Relaxed surfaces of Sr6Nb2O11 (P1)

Miller indices refer to the conventional cell with roughly a = 6.0 Å, b = 6.0 Å, c = 19.8 Å, alpha = 97.3°, beta = 90.4°, gamma = 119.7°. A slab's termination, or an adsorbate's site, needn't be the most stable one. Unless it was free, the lattice is the bulk crystal's, which may come from another functional.

A (2-10) slab (16 Nb, 88 O and 48 Sr atoms), relaxed in r2SCAN+rVV10 with the first 62 atoms held:
152
Lattice="10.305 0 0 3.1601 18.983 0 0 0 27.3873" pbc="T T F"
O 12.276 13.131 11.666
Nb 6.708 16.682 11.682
O 5.272 3.605 11.758
Sr 3.599 8.707 11.833
Sr 7.103 9.247 11.92
Sr 10.372 11.144 11.985
Nb 3.519 11.93 11.987
Sr 6.922 12.731 12.043
Sr 10.43 14.616 11.975
Sr 3.59 15.158 12.114
Sr 13.321 18.742 12.076
Sr 3.381 1.646 12.219
Nb 6.822 2.432 12.224
Sr 10.259 3.241 12.204
O 9.653 8.709 12.233
Sr 9.857 18.184 12.168
Sr 3.461 5.122 12.336
Sr 6.765 5.664 12.303
Nb 10.74 7.182 12.289
O 5.12 10.73 12.349
O 6.193 15.13 12.592
O 8.341 1.204 12.682
O 11.866 16.654 12.661
O 7.204 18.198 12.667
O 2.35 10.684 13.033
O 2.157 7.146 13.277
O 8.192 10.867 13.32
O 5.655 1.398 13.438
O 1.22 1.184 13.614
O 3.935 13.003 13.631
O 6.747 7.673 13.73
O 7.326 3.621 13.774
O 9.831 13.079 13.813
O 2.839 3.5 14.009
O 9.999 6.674 14.057
O 5.022 5.61 14.327
O 3.465 16.126 14.408
O 9.965 17.172 14.424
O 7.126 13.087 14.623
Nb 11.863 16.638 14.639
O 10.427 3.561 14.715
Sr 8.754 8.663 14.79
Sr 1.953 9.203 14.877
Sr 5.222 11.1 14.942
Nb 8.674 11.885 14.944
Sr 5.28 14.572 14.932
Sr 12.077 12.686 15
Sr 8.171 18.697 15.033
Sr 8.745 15.113 15.071
Sr 4.707 18.14 15.125
Sr 8.536 1.602 15.176
Nb 1.673 2.388 15.18
Sr 5.109 3.196 15.161
Nb 5.59 7.138 15.246
O 4.503 8.665 15.19
Sr 8.616 5.077 15.293
Sr 1.615 5.62 15.259
O 10.275 10.685 15.306
O 11.348 15.086 15.549
O 3.192 1.16 15.639
O 6.716 16.61 15.618
O 12.359 18.154 15.623
O 0.716 1.244 8.037
O 3.753 12.456 7.979
O 2.687 3.7 8.147
O 9.729 13.166 8.082
O 10.146 17.228 8.069
O 6.314 8.465 8.151
O 3.167 16.411 8.188
O 10.235 7.175 8.499
Sr 4.912 14.246 8.646
O 5.846 5.473 8.681
Sr 8.552 8.802 8.748
Sr 5 10.694 8.918
O 7.14 13.35 8.871
Nb 11.783 16.764 8.884
Sr 1.631 9.03 8.966
Sr 8.725 15.289 8.964
Nb 1.62 2.495 9.107
Sr 12.022 12.693 9.09
Sr 8.277 18.778 9.092
O 10.35 3.683 9.188
O 3.929 8.215 9.215
Nb 8.648 12.177 9.238
Sr 4.68 18.259 9.169
Sr 1.612 5.666 9.275
Nb 5.593 7.196 9.337
O 10.116 10.762 9.339
Sr 8.868 1.677 9.444
Sr 4.711 3.425 9.428
Sr 8.649 5.417 9.352
O 3.272 1.214 9.467
O 6.796 16.886 9.646
O 11.292 15.219 9.759
O 7.39 10.765 9.887
O 12.073 18.183 10.035
O 7.343 7.319 10.336
O 2.947 10.798 10.425
O 6.348 1.209 10.588
O 0.657 1.396 10.675
O 2.39 3.627 10.824
O 1.621 7.663 10.856
O 9.084 12.993 10.862
O 4.617 13.153 10.885
O 7.952 3.515 11.005
O 4.921 6.767 11.21
O 10.111 5.644 11.445
O 8.619 16.18 11.37
O 4.82 17.174 11.409
O 7.518 10.645 16.038
O 3.018 10.92 16.118
O 7.27 7.101 16.259
O 0.553 1.389 16.468
O 9.195 13.001 16.542
O 6.053 1.161 16.723
O 7.797 3.478 16.744
O 1.541 7.659 16.664
O 2.164 3.65 16.818
O 4.573 13.094 16.9
O 4.798 6.572 17.115
O 8.632 16.078 17.4
O 4.772 17.07 17.365
O 9.928 5.632 17.501
Nb 6.712 16.578 17.589
Nb 3.423 11.656 17.778
Sr 6.978 12.797 17.8
Sr 3.846 1.458 17.95
Sr 3.596 8.54 17.884
Sr 10.556 14.698 17.908
Sr 13.158 18.418 17.925
Sr 9.926 3.171 17.957
O 5.262 3.606 17.963
Sr 10.32 11.051 17.968
Sr 6.951 5.435 18.072
Nb 10.781 7.171 18.113
O 12.403 13.069 18.059
O 8.406 1.137 18.241
Sr 7.265 9.52 18.194
O 5.035 10.637 18.188
Sr 3.675 15.078 18.233
Sr 3.423 4.991 18.276
Nb 6.88 2.325 18.374
O 9.582 8.531 18.408
Sr 9.746 18.129 18.411
O 6.174 15.041 18.505
O 11.889 16.534 18.542
O 7.196 18.133 18.468
O 2.321 10.398 18.677
O 8.28 11.325 18.993
O 1.893 6.791 19.242
O 7.81 3.637 19.377
O 5.822 1.274 19.467

A (001) slab (4 Nb, 22 O and 12 Sr atoms), relaxed in r2SCAN+rVV10 with the first 19 atoms held:
38
Lattice="5.9144 0 0 -2.9528 5.1525 0 0 0 33.8474" pbc="T T F"
Sr 2.988 5.028 13.069
Sr 2.855 1.562 13.613
O -0.579 4.112 13.592
O 0.575 1.69 14.615
Nb 0.354 3.596 15.131
O 2.332 3.592 15.117
O 3.531 0.342 15.662
Sr -0.113 0.448 16.64
O -0.609 3.101 16.661
Sr 2.946 2.136 17.196
O 1.429 0.774 18.645
O 2.363 3.956 18.651
O 4.565 1.491 18.856
Sr -0.124 3.765 19.085
Nb -0.12 0.323 19.872
Sr 2.871 2.038 20.679
O 0.364 1.873 21.037
O -1.886 4.307 20.966
O 1.309 4.973 21.083
Sr -0.055 3.35 7.877
O 4.578 1.984 9.223
O 1.789 2.901 9.191
O -0.568 5.126 9.266
Sr 2.892 5.073 9.787
Nb 2.902 1.637 10.265
Sr -0.078 3.373 11.282
O 4.072 0.505 11.505
O 1.324 1.249 11.469
O 3.302 3.192 11.478
Sr -0.207 3.684 22.537
O 3.765 2.178 23.126
Sr -0.153 0.37 23.271
O 1.065 2.355 24.072
O -0.99 5.005 24.477
Nb 2.837 1.591 24.677
O 4.351 0.485 25.257
Sr 0.465 3.586 25.994
O 2.7 2.623 26.202

A (2-10) slab (16 Nb, 88 O and 48 Sr atoms), relaxed in r2SCAN+rVV10 with the first 65 atoms held:
152
Lattice="10.2555 0 0 -3.3112 18.9847 0 0 0 27.5379" pbc="T T F"
O 6.538 1.368 11.818
O 5.506 5.594 11.769
O -0.117 7.115 11.754
O 4.538 8.661 11.791
O 0.236 10.648 11.843
O -2.539 15.084 12.03
Nb -1.473 16.623 12.039
Sr 1.502 18.688 12.04
Sr 4.819 18.131 12.054
Sr 1.341 1.589 12.212
Nb 8.187 2.376 12.231
Sr 4.797 3.183 12.232
Sr 8.132 5.608 12.261
Sr 1.875 8.644 12.296
Sr 5.145 11.082 12.32
Nb 1.743 11.868 12.345
Sr 1.324 5.064 12.385
Sr -1.577 9.183 12.407
Sr -1.73 12.669 12.355
Sr 5.228 14.553 12.407
Sr 1.711 15.095 12.511
O -0.455 3.462 12.666
Nb 5.015 7.117 12.741
O 3.317 13.036 12.793
O 3.108 6.629 12.98
O 6.913 7.624 12.987
O -2.057 18.134 12.981
O 2.909 17.129 13.267
O 7.114 3.563 13.459
O 0.544 12.942 13.543
O 2.713 3.513 13.642
O -0.324 16.076 13.565
O 8.536 1.124 13.759
O 6.402 13.035 13.831
O 2.218 10.642 13.896
O 4.186 1.113 14.009
O 5.381 16.569 14.02
O 8.034 10.79 14.071
O 0.392 5.535 14.739
O 5.024 7.055 14.725
O 1.424 1.308 14.789
O -0.576 8.602 14.762
O 5.378 10.588 14.813
O 2.603 15.024 15.001
Nb 3.669 16.563 15.009
Sr -0.295 18.072 15.025
Sr 6.644 18.628 15.011
Sr 6.482 1.53 15.183
Nb 3.073 2.316 15.202
Sr -0.317 3.124 15.203
Sr 3.018 5.549 15.232
Sr 7.016 8.584 15.267
Sr 0.031 11.023 15.291
Nb 6.885 11.808 15.316
Sr 3.412 12.61 15.326
Sr 6.466 5.004 15.356
Sr 3.565 9.123 15.378
Sr 0.114 14.493 15.378
Sr 6.853 15.035 15.481
O 4.686 3.402 15.637
Nb -0.099 7.057 15.712
O -1.797 12.976 15.764
O 8.25 6.57 15.951
O 1.8 7.565 15.958
O 3.085 18.074 15.951
O 2.276 3.634 7.888
O 7.863 10.977 8.035
O 5.004 17.153 8.095
O 4.198 1.279 8.152
O 5.862 13.326 8.216
O 2.443 15.264 8.564
O 4.963 7.167 8.768
O 0.261 5.652 8.891
O -0.64 8.788 8.938
O 1.455 1.21 8.992
Sr 2.845 5.697 8.983
Sr 7.089 8.807 8.96
Nb 3.061 2.496 9.091
Nb 3.568 16.635 9.107
Sr 6.662 18.735 9.121
O 5.278 10.76 9.184
Nb 6.786 11.976 9.16
Sr -0.104 18.392 9.203
Sr 6.196 1.688 9.437
Sr -0.019 3.345 9.374
Sr 0.169 14.655 9.413
Sr 6.293 5.378 9.46
Sr 3.707 9.022 9.494
Sr -0.423 11.087 9.532
O 4.656 3.581 9.617
Sr 3.719 12.81 9.575
O -1.783 13.281 9.588
Sr 6.765 15.056 9.567
O 2.666 18.15 9.729
Nb -0.173 7.211 9.802
O 8.14 6.806 10.048
O 1.766 7.678 9.987
O -2.198 17.139 10.165
O 7.842 3.486 10.558
O 1.997 3.578 10.594
O 4.492 16.013 10.606
O 3.523 1.193 10.813
O 7.622 10.777 10.783
O 5.8 13.013 10.8
O 1.274 13.184 10.78
O 9.242 1.089 10.959
O 2.849 10.908 11.016
O 0.238 16.568 11.002
O -2.177 17.053 16.135
O 4.874 16.083 16.439
O 2.08 3.552 16.516
O 5.684 12.847 16.53
O 7.658 3.4 16.576
O 9.295 1.129 16.713
O 3.507 1.115 16.768
O 2.762 10.72 16.801
O 7.341 10.52 16.926
O 0.916 12.885 16.913
O 0.28 16.489 16.975
O 5.477 5.525 17.525
O 4.711 8.48 17.466
O -0.099 6.987 17.76
O 6.644 1.117 17.898
O 7.283 15.199 17.927
Sr 1.095 1.267 17.973
Sr 5.17 3.028 17.971
O 0.22 10.314 18.003
Sr 4.824 10.986 18.045
Nb -1.469 16.468 17.954
Sr 4.901 18.083 18.048
Sr 1.636 18.266 18.001
Sr 8.089 5.396 18.244
Sr 1.979 8.581 18.249
Sr -1.327 12.988 18.227
Nb 8.278 2.261 18.282
O -0.39 3.583 18.27
Sr 1.395 5.037 18.292
Sr 8.582 9.024 18.345
Sr 4.929 14.719 18.336
O 3.282 12.986 18.385
Nb 5.055 7.01 18.522
Nb 1.74 11.699 18.455
Sr 1.599 14.857 18.758
O -1.526 18.084 18.823
O 3.243 16.59 18.866
O -0.672 15.207 19.094
O 3.36 6.573 19.212
O 9.17 1.021 19.324
O 7.182 3.443 19.282
O 6.712 7.401 19.301
O 2.787 10.454 19.436
O 0.658 12.629 19.621

A (1-13) slab (12 Nb, 66 O and 36 Sr atoms), relaxed in r2SCAN+rVV10 with the first 38 atoms held:
114
Lattice="5.9386 0 0 -0.1734 23.6251 0 0 0 27.2046" pbc="T T F"
O 1.516 9.641 11.823
O 2.14 6.972 11.95
O 1.552 1.228 12.245
Nb 3.051 8.537 12.422
Sr 5.607 11.103 12.427
O 1.034 13.082 12.545
O 1.554 15.833 12.497
Sr 0.106 22.839 12.521
O 1.922 4.014 12.56
Nb 3.096 2.418 12.704
O 4.816 7.673 12.722
O 4.822 20.755 12.735
Nb 2.658 14.187 12.76
O 4.296 0.788 12.897
Sr 0.179 5.61 12.908
O 3.738 12.509 12.973
Nb 3.06 19.9 13.029
O 4.671 3.614 13.067
O 4.262 15.334 13.05
Sr 5.646 17.308 13.067
O 2.157 21.489 13.447
O 1.534 18.816 13.682
O 3.002 9.122 14.201
O 4.062 18.862 14.393
Sr 0.086 2.031 14.573
Sr 5.655 13.833 14.593
O 2.646 2.337 14.658
Sr 3.119 4.952 14.71
O 2.332 14.22 14.75
Sr 2.593 16.785 14.683
Sr 5.551 8.576 14.903
O 0.096 11.079 14.892
Sr 0.104 20.429 14.865
O 0.365 23.124 14.892
Sr 2.668 11.517 15.042
Sr 2.922 23.375 14.985
O 1.098 6.491 15.159
O 0.073 16.238 15.382
O 4.84 12.596 7.389
O 4.639 4.203 7.971
O 1.746 0.226 8.219
Sr 2.934 2.563 8.24
Sr 2.839 13.982 8.181
O 5.306 9.722 8.375
Sr 3.123 8.575 8.509
Nb 5.769 11.511 8.502
O 1.72 11.692 8.526
O 4.207 15.868 8.507
O 4.559 18.615 8.501
O 4.808 21.726 8.542
Sr 2.795 20.02 8.593
Nb 5.835 5.382 8.837
O 1.316 6.732 8.792
O 1.009 15.596 8.918
Nb 5.637 17.027 8.879
O 1.275 3.929 9.045
O 4.467 6.8 8.99
O 1.212 18.381 9.052
Nb 0.241 22.86 9.068
O 5.51 0.362 10.231
O 5.243 12.094 10.196
O 1.231 21.786 10.24
Sr 2.933 5.265 10.378
Sr 2.684 16.783 10.372
Sr 0.037 8.135 10.518
Sr 5.608 19.719 10.467
O 3.462 2.408 10.694
O 5.495 5.157 10.677
O 5.279 17.137 10.729
Sr 2.705 11.638 10.819
O 3.023 14.132 10.769
Sr 3.04 23.561 10.796
Sr 0.082 2.746 10.938
Sr 5.61 14.473 10.946
O 3.966 9.499 10.989
O 3.071 19.338 11.236
O 4.525 6.518 15.991
O 5.278 3.865 16.162
O 4.372 21.795 16.474
Nb 0.177 5.501 16.6
Sr 2.686 8.095 16.608
Sr 3.051 19.777 16.598
O 4.885 0.953 16.664
O 4.023 10.089 16.694
O 4.674 12.82 16.684
Nb -0.009 23.052 16.831
Nb 5.707 11.146 16.876
O 1.78 17.831 16.856
Sr 3.105 2.586 17.043
O 1.99 4.742 16.973
O 0.718 9.341 16.979
O 1.172 21.41 16.982
O 1.436 12.152 17.122
Nb 0.045 16.822 17.16
O 1.701 0.581 17.298
Sr 2.676 14.196 17.33
O 5.071 18.481 17.538
O 4.422 15.859 17.787
O 5.873 6.056 18.373
O 1.075 15.862 18.459
Sr 2.977 22.51 18.513
Sr 5.858 1.963 18.812
Sr 2.862 11.005 18.775
Sr 3.023 17.449 18.847
Sr 5.692 20.409 18.797
O 5.443 22.928 18.798
Sr 3.428 5.51 18.864
Sr 5.544 8.526 18.917
O 5.484 11.039 18.864
O 3.266 7.919 18.963
Sr 5.475 13.588 19.016
O 3.228 20.151 19.044
O 3.933 3.071 19.186
O 3.247 13.222 19.411

A (001) slab (16 Nb, 88 O and 48 Sr atoms), relaxed in r2SCAN+rVV10 with the first 76 atoms held:
152
Lattice="5.9386 0 0 -0.1143 20.526 0 0 0 34.3809" pbc="T T F"
O 5.199 1.114 13.281
O 2.901 3.507 13.276
O 2.201 6.246 13.281
O 5.842 8.639 13.276
O 5.141 11.377 13.281
O 2.844 13.77 13.276
O 2.143 16.509 13.281
O 5.785 18.902 13.276
O 1.964 0.429 13.487
O 4.905 5.561 13.487
O 1.907 10.692 13.487
O 4.848 15.824 13.487
Sr 0.33 3.367 13.716
Sr 3.271 8.499 13.716
Sr 0.273 13.63 13.716
Sr 3.214 18.762 13.716
Nb 3.28 5.075 14.503
Nb 0.282 10.207 14.503
Nb 3.223 15.338 14.503
Nb 0.225 20.47 14.503
Sr 3.282 1.627 15.31
Sr 0.284 6.759 15.31
Sr 3.225 11.89 15.31
Sr 0.227 17.022 15.31
O 1.677 4.626 15.597
O 4.618 9.758 15.597
O 1.62 14.889 15.597
O 4.561 20.021 15.597
O 0.666 1.523 15.714
O 4.384 3.884 15.668
O 3.607 6.655 15.714
O 1.386 9.016 15.668
O 0.609 11.786 15.714
O 4.327 14.147 15.668
O 3.549 16.918 15.714
O 1.329 19.279 15.668
Sr 0.293 3.464 17.193
Sr 3.234 8.596 17.193
Sr 0.236 13.727 17.193
Sr 3.177 18.859 17.193
O 2.924 0.83 17.712
Sr 3.345 5.073 17.735
O 5.865 5.961 17.712
Sr 0.347 10.205 17.735
O 2.867 11.093 17.712
Sr 3.288 15.336 17.735
O 5.808 16.224 17.712
Sr 0.29 20.468 17.735
O 4.405 3.06 18.771
O 1.407 8.191 18.771
O 4.348 13.323 18.771
O 1.35 18.454 18.771
O 1.877 3.604 19.231
O 4.818 8.736 19.231
O 1.82 13.867 19.231
O 4.761 18.999 19.231
Nb 2.878 1.89 19.253
Nb 5.819 7.022 19.253
Nb 2.821 12.153 19.253
Nb 5.762 17.285 19.253
O 1.117 1.145 19.765
O 4.057 6.276 19.765
O 1.059 11.408 19.765
O 4 16.539 19.765
O 3.782 1.28 20.778
Sr 5.835 3.05 20.771
O 0.784 6.412 20.778
Sr 2.837 8.182 20.771
O 3.725 11.543 20.778
Sr 5.778 13.313 20.771
O 0.727 16.675 20.778
Sr 2.78 18.445 20.771
Sr 2.835 4.864 21.312
Sr 5.776 9.995 21.312
Sr 2.778 15.127 21.312
Sr 5.719 20.258 21.312
Sr 5.626 20.385 7.874
O 0.464 2.693 8.018
O 0.807 13.374 8.054
O 4.007 9.049 8.245
O 4.249 18.532 8.181
Sr 0.053 7.742 8.348
Sr 2.723 11.724 8.525
Sr 2.672 1.748 8.571
Sr 5.389 16.307 8.613
O 1.817 19.926 8.617
O 1.455 9.461 9.087
O 4.187 14.227 9.151
Nb 5.845 13.255 9.647
Nb 2.895 18.507 9.61
O 3.885 3.374 9.694
Nb 3.037 8.41 9.723
O 1.467 17.281 9.655
O 4.864 0.975 9.781
Nb 5.745 2.832 9.767
O 1.88 6.862 9.804
O 4.743 11.705 9.971
O 4.582 7.202 10.174
O 4.113 17.182 10.433
O 1.323 1.858 10.528
O 1.428 12.248 10.481
O 0.327 14.719 10.853
O 0.121 4.239 11.002
Sr 3.352 5.174 11.149
Sr 2.848 15.164 11.051
Sr 0.306 10.19 11.21
O 2.82 19.518 11.191
O 3.118 9.345 11.332
Sr 0.379 20.318 11.334
Sr 0.341 6.642 11.821
Sr 3.328 1.564 11.857
Sr 3.262 11.792 11.928
Sr 0.154 16.94 11.88
O 4.735 4.3 22.716
O 1.568 3.519 22.762
O 1.764 9.376 22.834
O 4.754 14.472 22.833
O 4.467 18.776 22.773
O 1.733 19.591 22.828
O 5.573 1.496 22.921
O 4.487 8.607 22.853
O 1.518 13.684 22.865
O 2.519 16.842 22.909
O 2.532 6.682 22.983
O 5.496 11.771 22.956
Sr 5.893 6.41 23.069
Sr 2.936 11.605 23.108
Sr -0.025 16.823 23.112
Sr 3.042 1.425 23.331
Nb 0.041 3.054 24.116
Nb 2.932 8.19 24.119
Nb -0.05 13.359 24.102
Nb 2.936 18.533 24.083
Sr 2.987 4.689 24.567
Sr -0.029 9.912 24.56
Sr 2.927 15.108 24.554
Sr 0.006 20.313 24.683
O 4.364 2.828 25.047
O 0.553 4.859 25.009
O 3.523 20.036 25.002
O 1.205 1.963 25.079
O 3.496 9.915 25.097
O 0.504 14.969 25.147
O 1.22 18.135 25.113
O 4.064 7.008 25.235
O 1.302 7.988 25.249
O 1.043 12.084 25.238
O 4.203 13.051 25.158
O 4.034 17.183 25.2
Sr 0.02 6.471 26.422
Sr 2.932 11.651 26.422
Sr -0.048 16.83 26.423
